Relaxed structures: InAs/Al0.75Ga0.25As0.5Sb0.5 on InP(001)

Each layer is strained to the substrate's lattice, and an alloy is one quasirandom cell.

A superlattice of the two layers (Al18As36Ga6In24Sb12), relaxed in r2SCAN:
96
Lattice="8.3226 0 0 0 8.3226 0 0 0 36.6739" pbc="T T T"
In 4.164 4.233 0.723
In 8.312 4.166 0.804
In 0.023 8.316 0.847
In 4.135 8.26 0.761
As 2.099 4.175 2.341
As 6.215 4.179 2.35
As 2.104 8.309 2.399
As 6.216 8.309 2.351
In 2.101 2.097 3.933
In 6.217 2.082 3.919
In 2.081 6.225 3.963
In 6.238 6.245 3.951
As 4.162 2.085 5.531
As 8.317 2.085 5.488
As 4.163 6.238 5.535
As 8.318 6.239 5.528
In 4.159 0.001 7.106
In 8.322 0.011 7.089
In 4.162 4.161 7.112
In 8.319 4.151 7.095
As 2.075 0.002 8.68
As 6.245 0.002 8.678
As 2.075 4.159 8.681
As 6.245 4.159 8.68
In 2.08 2.081 10.263
In 6.242 2.082 10.258
In 2.079 6.242 10.26
In 6.242 6.24 10.255
As 4.164 2.085 11.839
As 8.319 2.085 11.838
As 4.164 6.237 11.842
As 8.319 6.236 11.837
In 4.176 0.003 13.414
In 0.001 4.161 13.424
In 4.161 4.157 13.431
In 8.309 8.321 13.405
As 2.077 0.004 14.96
As 6.248 0.006 15.01
As 2.077 4.154 15.01
As 6.246 4.154 15.011
In 2.083 6.267 16.549
In 2.065 2.051 16.568
In 6.26 2.081 16.604
In 6.245 6.241 16.58
As 0.019 2.065 18.212
As 4.145 2.063 18.154
As 0.018 6.259 18.163
As 4.15 6.254 18.153
Ga 4.16 -0.001 19.532
Al 0.092 4.183 19.498
Al 4.082 4.157 19.463
Al 0.008 8.301 19.558
As 2.105 4.187 20.922
As 2.098 8.303 20.92
As 6.229 8.298 20.925
Sb 6.23 4.169 20.985
Al 2.094 2.081 22.24
Al 2.167 6.251 22.335
Ga 6.238 1.95 22.391
Al 6.139 6.369 22.459
Sb 0.048 2.032 23.893
Sb 4.125 2.053 23.905
Sb 0.031 6.287 23.896
As 4.115 6.29 23.862
Ga 4.158 4.287 25.307
Al 8.319 4.159 25.42
Ga 4.062 8.216 25.416
Al 0.133 8.317 25.55
Sb 2.123 4.187 26.952
Sb 6.194 4.203 26.957
As 2.136 8.276 26.965
Sb 6.208 8.289 26.95
Al 2.199 1.957 28.383
Al 6.099 2.077 28.499
Al 2.096 6.346 28.491
Al 6.236 6.254 28.607
As 4.107 2.044 29.929
Sb 0.028 2.053 29.904
As 0.042 6.287 29.909
As 4.127 6.273 29.917
Al 4.047 4.166 31.237
Al 0.129 4.284 31.33
Ga 4.153 8.311 31.35
Al 0.005 8.216 31.441
Sb 6.216 4.191 32.738
As 2.123 4.209 32.769
As 2.11 8.284 32.776
As 6.209 8.273 32.767
Al 2.084 2.082 34.07
Ga 6.247 1.981 34.161
Al 2.198 6.252 34.217
Al 6.104 6.333 34.293
Sb 0.024 2.058 35.693
Sb 4.146 2.066 35.683
Sb 0.008 6.262 35.693
As 4.131 6.265 35.733
